Relaxed structures: P63/mmc ScAl3C3(10-14) on Fdd2 TiP2S6(110)

2 cells of ScAl3C3(10-14) on 1 of TiP2S6(110), with [1-210] along [1-10]; the film is strained by +3.7% and +0.6% in the plane and −0.5% along its normal. The learned potential PET-MAD placed the film on the substrate, for up to three pairs of terminations. DFT then relaxed up to 6 Å on each side of the interface, with the rest of the substrate held and the rest of the film rigid, and the same atoms of each slab alone.

The interface (120 Al, 120 C, 24 P, 72 S, 40 Sc and 12 Ti atoms), relaxed in r2SCAN+rVV10:
388
Lattice="6.7234 0 0 0 21.0637 0 0 0 57.6" pbc="T T F"
S 5.022 15.742 7.011
S 4.814 12.388 7.248
S 1.912 14.223 7.261
P 3.812 14.361 7.589
S 1.493 6.889 7.678
S 4.95 8.815 7.736
S 1.944 10.344 7.676
P 1.526 8.688 8.716
Ti 4.107 10.923 8.725
P 6.114 8.797 9.361
P 4.075 14.108 9.811
Ti 1.368 6.149 9.874
S 0.266 4.04 10.24
S 2.817 1.65 10.409
S 5.829 10.479 10.398
S 3.133 12.355 10.351
S 6.043 14.176 10.378
S 3.351 4.986 10.452
S 5.968 7.073 10.474
S 2.458 8.289 10.466
S 0.046 20.786 10.549
S 6.518 17.447 10.7
S 3.131 19.415 10.687
S 3.189 15.631 10.823
P 2.095 3.449 10.911
P 6.372 19.184 11.714
Ti 5.274 15.76 11.984
Ti 1.937 21.037 12.058
P 4.254 19.194 12.351
P 2.033 3.409 13.135
S 0.65 15.524 13.315
S 4.094 17.452 13.35
S 0.743 19.42 13.409
S 3.872 20.79 13.518
S 1.149 1.654 13.637
S 3.992 3.622 13.572
S 0.572 12.186 13.582
S 4.451 14.154 13.648
S 4.572 10.259 13.701
S 0.977 8.888 13.811
S 1.07 4.993 13.905
S 4.35 6.92 13.87
P 6.41 13.94 14.084
P 4.195 8.674 14.875
Ti 3.138 5.261 15.181
Ti 6.5 10.526 15.181
P 2.082 8.674 15.486
P 6.59 13.94 16.277
S 5.207 4.993 16.457
S 1.927 6.92 16.492
S 5.3 8.888 16.551
S 5.128 1.654 16.725
S 1.705 10.259 16.661
S 1.826 14.154 16.714
S 2.284 3.622 16.79
S 5.705 12.186 16.779
S 2.405 20.79 16.843
S 5.627 15.524 17.047
S 2.183 17.452 17.012
S 5.534 19.42 16.953
P 4.244 3.409 17.227
P 2.028 19.206 18.017
Ti 0.972 15.792 18.323
Ti 4.333 21.058 18.323
P 6.638 19.206 18.629
P 4.423 3.409 19.419
S 3.04 15.524 19.599
S 6.484 17.452 19.634
S 3.133 19.42 19.693
S 6.262 20.79 19.803
S 3.538 1.654 19.921
S 6.382 3.622 19.856
S 2.962 12.186 19.867
S 0.118 14.154 19.932
S 0.239 10.259 19.985
S 3.367 8.888 20.095
S 3.46 4.993 20.189
S 0.016 6.92 20.154
P 2.077 13.94 20.369
P 6.573 8.684 21.167
Ti 5.554 5.292 21.397
Ti 2.151 10.523 21.467
P 4.456 8.669 21.774
S 1.038 5.14 22.461
P 2.745 13.618 22.598
S 4.329 6.887 22.753
S 0.959 8.853 22.837
S 0.111 19.618 22.802
S 4.938 3.588 23.024
S 4.065 10.219 22.991
S 1.347 12.137 22.963
S 1.274 1.977 23.369
S 3.392 20.362 23.459
P 0.158 3.73 23.554
S 5.535 16.646 23.625
S 2.051 14.953 24.249
P 5.966 18.487 24.243
Ti 1.352 20.921 24.348
S 5.167 13.507 24.599
P 4.397 19.695 25.165
Ti 4.108 15.367 25.296
S 6.504 6.471 25.594
P 0.183 4.499 25.667
S 0.715 18.83 25.786
S 3.663 17.906 26.042
S 5.275 3.29 26.077
S 2.079 4.137 26.307
S 2.064 0.556 26.492
Al 5.517 13.644 26.808
Al 2 13.928 26.763
C 3.776 14.801 27.212
C 0.349 14.655 27.364
C 0.336 18.692 27.462
C 3.676 18.34 27.736
Al 0.275 7.307 27.818
Al 2.022 2.469 27.86
Al 3.737 7.434 28.009
Al 5.417 2.752 28.166
C 1.993 8.441 28.248
C 5.394 8.563 28.216
Sc 0.346 10.267 28.231
Sc 3.735 10.362 28.214
C 2.08 12.133 28.15
C 5.396 12.104 28.216
Sc 3.673 20.752 28.324
Sc 0.383 20.877 28.344
Al 3.724 13.233 28.637
Al 3.716 16.321 28.602
Al 1.943 18.412 28.634
Al 5.447 18.432 28.588
Al 0.403 13.18 28.681
Al 0.347 16.059 28.652
C 0.372 2.123 28.983
C 3.702 2.129 28.952
C 0.32 5.648 28.966
C 3.71 5.709 28.972
Al 1.992 6.345 29.604
C 2.001 16.626 29.631
C 5.425 16.642 29.621
Al 5.397 6.228 29.723
C 2.019 20.214 29.745
C 5.394 20.218 29.729
Al 3.675 4.027 30.039
Al 0.379 4.017 30.055
Al 2.031 9.023 30.215
Al 5.388 9.021 30.215
Sc 5.384 1.5 30.607
Sc 2.037 1.56 30.59
C 0.354 10.203 30.553
C 3.71 10.203 30.557
Sc 2.054 11.978 30.592
Sc 5.403 11.99 30.584
C 0.36 13.721 30.617
C 3.719 13.755 30.578
Al 2.034 14.931 30.82
Al 5.399 14.938 30.816
Al 0.35 20.107 31.014
Al 3.706 20.096 31.011
C 2.033 3.778 31.314
C 5.386 3.806 31.292
C 2.026 7.307 31.339
Al 2.028 17.648 31.324
Al 5.4 17.666 31.308
C 5.391 7.316 31.358
C 0.349 0.772 32.146
C 3.713 0.766 32.141
Al 0.352 7.844 32.126
Al 3.705 7.844 32.123
C 0.352 18.371 32.073
C 3.714 18.365 32.066
Al 2.031 5.578 32.418
Al 5.392 5.579 32.441
Al 0.353 10.719 32.557
Al 3.718 10.717 32.561
Sc 0.352 3.16 32.892
Sc 3.714 3.16 32.892
C 2.034 11.9 32.931
C 5.396 11.9 32.931
Sc 0.353 13.693 32.895
Sc 3.715 13.693 32.895
C 2.035 15.492 32.863
C 5.396 15.492 32.863
Al 0.354 16.663 33.241
Al 3.716 16.663 33.241
Al 2.032 0.76 33.336
Al 5.394 0.76 33.336
C 0.351 5.531 33.651
C 3.712 5.531 33.651
C 0.353 8.999 33.682
C 3.715 8.999 33.682
Al 0.353 19.528 33.684
Al 3.715 19.528 33.684
C 2.032 2.506 34.502
C 5.394 2.506 34.502
Al 2.034 9.568 34.474
Al 5.396 9.568 34.474
C 2.034 20.101 34.472
C 5.395 20.101 34.472
Al 0.351 7.273 34.817
Al 3.713 7.273 34.817
Al 2.034 12.436 34.918
Al 5.396 12.436 34.918
C 0.354 17.203 35.229
C 3.716 17.203 35.229
Sc 2.033 4.871 35.258
Sc 5.394 4.871 35.258
C 0.353 13.611 35.296
C 3.715 13.611 35.296
Sc 2.034 15.404 35.261
Sc 5.396 15.404 35.261
Al 2.035 18.374 35.606
Al 5.397 18.374 35.606
Al 0.351 2.47 35.702
Al 3.713 2.47 35.702
Al 2.034 0.175 36.05
Al 5.395 0.175 36.05
C 2.032 7.242 36.016
C 5.393 7.242 36.016
C 2.034 10.71 36.048
C 5.396 10.71 36.048
C 0.353 0.749 36.837
C 3.715 0.749 36.837
Al 0.353 11.279 36.839
Al 3.715 11.279 36.839
C 0.351 4.217 36.868
C 3.713 4.217 36.868
Al 2.032 8.984 37.183
Al 5.394 8.984 37.183
Al 0.353 14.147 37.284
Al 3.715 14.147 37.284
Sc 0.352 6.582 37.623
Sc 3.714 6.582 37.623
Sc 0.353 17.115 37.627
Sc 3.715 17.115 37.627
C 2.035 18.914 37.594
C 5.396 18.914 37.594
C 2.034 15.322 37.662
C 5.396 15.322 37.662
Al 0.354 20.085 37.972
Al 3.716 20.085 37.972
Al 2.032 4.181 38.067
Al 5.394 4.181 38.067
Al 0.353 1.886 38.415
Al 3.715 1.886 38.415
C 0.351 8.952 38.382
C 3.712 8.952 38.382
C 0.353 12.421 38.413
C 3.715 12.421 38.413
C 2.034 2.459 39.203
C 5.395 2.459 39.203
C 2.032 5.927 39.233
C 5.394 5.927 39.233
Al 2.034 12.99 39.205
Al 5.396 12.99 39.205
Al 0.351 10.694 39.548
Al 3.713 10.694 39.548
Al 2.034 15.858 39.649
Al 5.396 15.858 39.649
Sc 2.033 8.293 39.989
Sc 5.394 8.293 39.989
C 0.353 17.033 40.027
C 3.715 17.033 40.027
Sc 2.034 18.826 39.992
Sc 5.396 18.826 39.992
C 0.354 20.625 39.96
C 3.716 20.625 39.96
Al 2.035 0.732 40.337
Al 5.397 0.732 40.337
Al 0.351 5.892 40.433
Al 3.713 5.892 40.433
C 2.032 10.663 40.747
C 5.393 10.663 40.747
Al 2.034 3.597 40.781
Al 5.395 3.597 40.781
C 2.034 14.132 40.779
C 5.396 14.132 40.779
C 0.353 4.17 41.568
C 3.715 4.17 41.568
C 0.351 7.638 41.599
C 3.713 7.638 41.599
Al 0.353 14.701 41.57
Al 3.715 14.701 41.57
Al 2.032 12.405 41.914
Al 5.394 12.405 41.914
Al 0.353 17.569 42.015
Al 3.715 17.569 42.015
C 2.035 1.272 42.325
C 5.396 1.272 42.325
Sc 0.352 10.004 42.355
Sc 3.714 10.004 42.355
C 2.034 18.744 42.393
C 5.396 18.744 42.393
Sc 0.353 20.537 42.358
Sc 3.715 20.537 42.358
Al 0.354 2.443 42.703
Al 3.716 2.443 42.703
Al 2.032 7.603 42.798
Al 5.394 7.603 42.798
Al 0.353 5.308 43.146
Al 3.715 5.308 43.146
C 0.351 12.374 43.113
C 3.712 12.374 43.113
C 0.353 15.843 43.144
C 3.715 15.843 43.144
C 2.034 5.881 43.934
C 5.395 5.881 43.934
Al 2.034 16.412 43.936
Al 5.396 16.412 43.936
C 2.032 9.349 43.965
C 5.394 9.349 43.965
Al 0.351 14.116 44.279
Al 3.713 14.116 44.279
Al 2.034 19.28 44.38
Al 5.396 19.28 44.38
Sc 2.034 1.184 44.723
Sc 5.396 1.184 44.723
C 0.354 2.983 44.691
C 3.716 2.983 44.691
Sc 2.033 11.715 44.72
Sc 5.394 11.715 44.72
C 0.353 20.455 44.759
C 3.715 20.455 44.759
Al 2.035 4.154 45.068
Al 5.397 4.154 45.068
Al 0.351 9.314 45.164
Al 3.713 9.314 45.164
Al 2.032 7.043 45.486
Al 5.394 7.043 45.486
C 2.032 14.08 45.467
C 5.394 14.08 45.467
C 2.034 17.574 45.535
C 5.395 17.574 45.535
C 0.351 7.582 46.257
C 3.712 7.582 46.257
Al 0.353 18.307 46.302
Al 3.715 18.307 46.302
C 0.351 11.039 46.382
C 3.713 11.039 46.382
Al 2.033 15.845 46.612
Al 5.394 15.845 46.612
Al 0.35 20.996 46.83
Al 3.712 20.996 46.83
C 2.032 1.195 46.966
C 5.394 1.195 46.966
Sc 0.353 2.867 47.005
Sc 3.715 2.867 47.005
C 2.033 4.687 47.044
C 5.395 4.687 47.044
Sc 0.352 13.405 47.028
Sc 3.714 13.405 47.028
Al 0.353 5.855 47.378
Al 3.714 5.855 47.378
Al 2.032 10.94 47.688
Al 5.394 10.94 47.688
Al 0.35 8.759 47.849
Al 3.712 8.759 47.849
C 0.352 15.677 47.82
C 3.713 15.677 47.82
C 0.351 19.341 47.981
C 3.713 19.341 47.981
C 2.03 9.179 48.664
C 5.392 9.179 48.664
C 2.032 12.781 48.702
C 5.394 12.781 48.702
Al 2.032 1.663 48.916
Al 5.394 1.663 48.916
Al 0.351 17.52 48.921
Al 3.713 17.52 48.921
Al 2.031 19.541 49.196
Al 5.393 19.541 49.196
C 0.352 2.762 49.387
C 3.714 2.762 49.387
Sc 2.032 4.502 49.371
Sc 5.394 4.502 49.371
C 0.352 6.27 49.379
C 3.714 6.27 49.379
Sc 2.031 15.361 49.362
Sc 5.393 15.361 49.362
Al 2.032 7.392 49.475
Al 5.394 7.392 49.475
Al 0.353 12.909 49.743
Al 3.715 12.909 49.743
C 2.033 17.518 49.795
C 5.394 17.518 49.795
C 2.03 0.156 50.255
C 5.392 0.156 50.255
Al 0.349 0.896 50.654
Al 3.711 0.896 50.654

The strained slab of P63/mmc ScAl3C3(10-14) alone (120 Al, 120 C and 40 Sc atoms), relaxed in r2SCAN+rVV10:
280
Lattice="6.7234 0 0 0 21.0637 0 0 0 38.4" pbc="T T F"
Al 2.02 13.986 7.367
Al 5.382 13.986 7.367
C 0.339 14.749 7.756
C 3.701 14.749 7.755
C 0.339 18.471 8.181
C 3.7 18.472 8.181
Al 2.019 2.048 8.273
Al 5.381 2.048 8.273
Al 0.338 7.5 8.463
Al 3.7 7.5 8.463
C 2.019 8.62 8.606
C 5.381 8.62 8.606
Sc 0.339 10.405 8.64
Sc 3.7 10.405 8.64
C 2.02 12.152 8.616
C 5.382 12.152 8.616
Sc 0.338 20.632 8.647
Sc 3.7 20.632 8.647
Al 0.339 16.413 8.846
Al 3.7 16.413 8.846
Al 0.339 13.244 9.103
Al 3.701 13.244 9.103
Al 2.019 18.427 9.068
Al 5.381 18.427 9.068
C 0.338 2.156 9.303
C 3.7 2.156 9.303
C 0.338 5.739 9.315
C 3.7 5.739 9.315
C 2.02 16.629 10.035
C 5.381 16.629 10.035
Al 2.019 6.197 10.115
Al 5.381 6.197 10.115
C 2.019 20.27 10.172
C 5.381 20.27 10.172
Al 0.338 3.999 10.315
Al 3.7 3.999 10.315
Al 2.019 9.052 10.606
Al 5.381 9.052 10.606
Sc 2.019 1.507 10.988
Sc 5.381 1.507 10.988
C 0.339 10.201 10.975
C 3.7 10.201 10.975
Sc 2.02 12.02 11.013
Sc 5.382 12.02 11.013
C 0.339 13.715 11.036
C 3.701 13.715 11.036
Al 2.02 14.965 11.183
Al 5.382 14.965 11.183
Al 0.339 20.104 11.382
Al 3.7 20.104 11.382
C 2.019 3.858 11.624
C 5.381 3.858 11.624
C 2.019 7.33 11.733
C 5.381 7.33 11.733
Al 2.02 17.667 11.709
Al 5.382 17.667 11.709
C 0.338 0.818 12.521
C 3.7 0.818 12.521
Al 0.338 7.902 12.491
Al 3.7 7.902 12.491
C 0.339 18.392 12.474
C 3.701 18.392 12.474
Al 2.018 5.607 12.821
Al 5.38 5.607 12.821
Al 0.339 10.75 12.96
Al 3.701 10.75 12.96
Sc 0.338 3.187 13.28
Sc 3.7 3.187 13.28
C 2.021 11.927 13.319
C 5.382 11.927 13.319
Sc 0.34 13.72 13.284
Sc 3.701 13.72 13.284
C 2.021 15.518 13.251
C 5.383 15.518 13.251
Al 0.34 16.69 13.629
Al 3.702 16.69 13.629
Al 2.018 0.786 13.724
Al 5.38 0.786 13.724
C 0.337 5.557 14.039
C 3.699 5.557 14.039
C 0.339 9.025 14.07
C 3.701 9.025 14.07
Al 0.339 19.554 14.072
Al 3.701 19.554 14.072
C 2.018 2.532 14.89
C 5.38 2.532 14.89
Al 2.02 9.595 14.862
Al 5.382 9.595 14.862
C 2.02 20.128 14.86
C 5.382 20.128 14.86
Al 0.337 7.299 15.205
Al 3.699 7.299 15.205
Al 2.021 12.462 15.306
Al 5.382 12.462 15.306
Sc 2.019 4.897 15.646
Sc 5.381 4.897 15.646
Sc 2.02 15.43 15.649
Sc 5.382 15.43 15.649
C 0.34 17.229 15.617
C 3.702 17.229 15.617
C 0.34 13.637 15.684
C 3.701 13.637 15.684
Al 2.021 18.401 15.994
Al 5.383 18.401 15.994
Al 0.338 2.497 16.09
Al 3.699 2.497 16.09
Al 2.02 0.201 16.438
Al 5.382 0.201 16.438
C 2.018 7.268 16.404
C 5.38 7.268 16.404
C 2.02 10.736 16.436
C 5.382 10.736 16.436
C 0.339 0.775 17.225
C 3.701 0.775 17.225
Al 0.339 11.305 17.227
Al 3.701 11.305 17.227
C 0.337 4.243 17.256
C 3.699 4.243 17.256
Al 2.018 9.01 17.571
Al 5.38 9.01 17.571
Al 0.34 14.173 17.672
Al 3.701 14.173 17.672
Sc 0.338 6.608 18.012
Sc 3.7 6.608 18.012
C 2.021 15.348 18.05
C 5.382 15.348 18.05
Sc 0.34 17.141 18.015
Sc 3.701 17.141 18.015
C 2.021 18.94 17.982
C 5.383 18.94 17.982
Al 0.34 20.111 18.36
Al 3.702 20.111 18.36
Al 2.018 4.207 18.455
Al 5.38 4.207 18.455
Al 0.339 1.912 18.803
Al 3.701 1.912 18.803
C 0.337 8.979 18.77
C 3.699 8.979 18.77
C 0.339 12.447 18.801
C 3.701 12.447 18.801
C 2.02 2.486 19.591
C 5.382 2.486 19.591
C 2.018 5.954 19.622
C 5.38 5.954 19.622
Al 2.02 13.016 19.593
Al 5.382 13.016 19.593
Al 0.337 10.721 19.936
Al 3.699 10.721 19.936
Al 2.021 15.884 20.037
Al 5.382 15.884 20.037
C 0.34 20.651 20.348
C 3.702 20.651 20.348
Sc 2.019 8.319 20.377
Sc 5.381 8.319 20.377
C 0.34 17.059 20.416
C 3.701 17.059 20.416
Sc 2.02 18.852 20.38
Sc 5.382 18.852 20.38
Al 2.021 0.758 20.725
Al 5.383 0.758 20.725
Al 0.338 5.918 20.821
Al 3.699 5.918 20.821
C 2.018 10.69 21.135
C 5.38 10.69 21.135
Al 2.02 3.623 21.169
Al 5.382 3.623 21.169
C 2.02 14.158 21.167
C 5.382 14.158 21.167
C 0.339 4.196 21.956
C 3.701 4.196 21.956
C 0.337 7.665 21.987
C 3.699 7.665 21.987
Al 0.339 14.727 21.958
Al 3.701 14.727 21.958
Al 2.018 12.432 22.302
Al 5.38 12.432 22.302
Al 0.34 17.595 22.403
Al 3.701 17.595 22.403
C 2.021 1.298 22.713
C 5.383 1.298 22.713
Sc 0.338 10.03 22.743
Sc 3.7 10.03 22.743
Sc 0.34 20.563 22.746
Sc 3.701 20.563 22.746
C 2.021 18.77 22.781
C 5.382 18.77 22.781
Al 0.34 2.469 23.091
Al 3.702 2.469 23.091
Al 2.018 7.629 23.186
Al 5.38 7.629 23.186
Al 0.339 5.334 23.534
Al 3.701 5.334 23.534
C 0.337 12.4 23.501
C 3.699 12.4 23.501
C 0.339 15.869 23.532
C 3.701 15.869 23.532
C 2.02 5.907 24.322
C 5.382 5.907 24.322
Al 2.02 16.438 24.324
Al 5.382 16.438 24.324
C 2.018 9.375 24.353
C 5.38 9.375 24.353
Al 0.337 14.142 24.667
Al 3.699 14.142 24.667
Al 2.021 19.306 24.768
Al 5.382 19.306 24.768
Sc 2.02 1.21 25.111
Sc 5.382 1.21 25.111
C 0.34 3.009 25.079
C 3.702 3.009 25.079
Sc 2.019 11.741 25.108
Sc 5.381 11.741 25.108
C 0.34 20.481 25.147
C 3.701 20.481 25.147
Al 2.021 4.18 25.457
Al 5.383 4.18 25.457
Al 0.338 9.34 25.552
Al 3.699 9.34 25.552
Al 2.018 7.07 25.874
Al 5.38 7.07 25.874
C 2.018 14.106 25.855
C 5.38 14.106 25.855
C 2.02 17.6 25.923
C 5.381 17.6 25.923
C 0.337 7.608 26.645
C 3.699 7.608 26.645
Al 0.34 18.333 26.69
Al 3.701 18.333 26.69
C 0.337 11.065 26.77
C 3.699 11.065 26.77
Al 2.019 15.872 27
Al 5.38 15.872 27
Al 0.336 21.022 27.218
Al 3.698 21.022 27.218
C 2.018 1.221 27.355
C 5.38 1.221 27.355
Sc 0.339 2.893 27.393
Sc 3.701 2.893 27.393
C 2.019 4.713 27.433
C 5.381 4.713 27.433
Sc 0.339 13.431 27.417
Sc 3.7 13.431 27.417
Al 0.339 5.881 27.766
Al 3.701 5.881 27.766
Al 2.018 10.966 28.077
Al 5.38 10.966 28.077
Al 0.336 8.786 28.237
Al 3.698 8.786 28.237
C 0.338 15.703 28.208
C 3.7 15.703 28.208
C 0.338 19.367 28.369
C 3.699 19.367 28.369
C 2.016 9.205 29.053
C 5.378 9.205 29.053
C 2.018 12.807 29.09
C 5.38 12.807 29.09
Al 2.018 1.69 29.304
Al 5.38 1.69 29.304
Al 0.337 17.546 29.309
Al 3.699 17.546 29.309
Al 2.018 19.567 29.584
Al 5.379 19.567 29.584
Sc 2.017 15.387 29.75
Sc 5.379 15.387 29.75
C 0.339 2.788 29.775
C 3.7 2.788 29.775
Sc 2.019 4.528 29.759
Sc 5.38 4.528 29.759
C 0.339 6.296 29.767
C 3.7 6.296 29.767
Al 2.018 7.418 29.863
Al 5.38 7.418 29.863
Al 0.339 12.935 30.132
Al 3.701 12.935 30.132
C 2.019 17.544 30.183
C 5.381 17.544 30.183
C 2.016 0.182 30.643
C 5.378 0.182 30.643
Al 0.336 0.922 31.042
Al 3.697 0.922 31.042
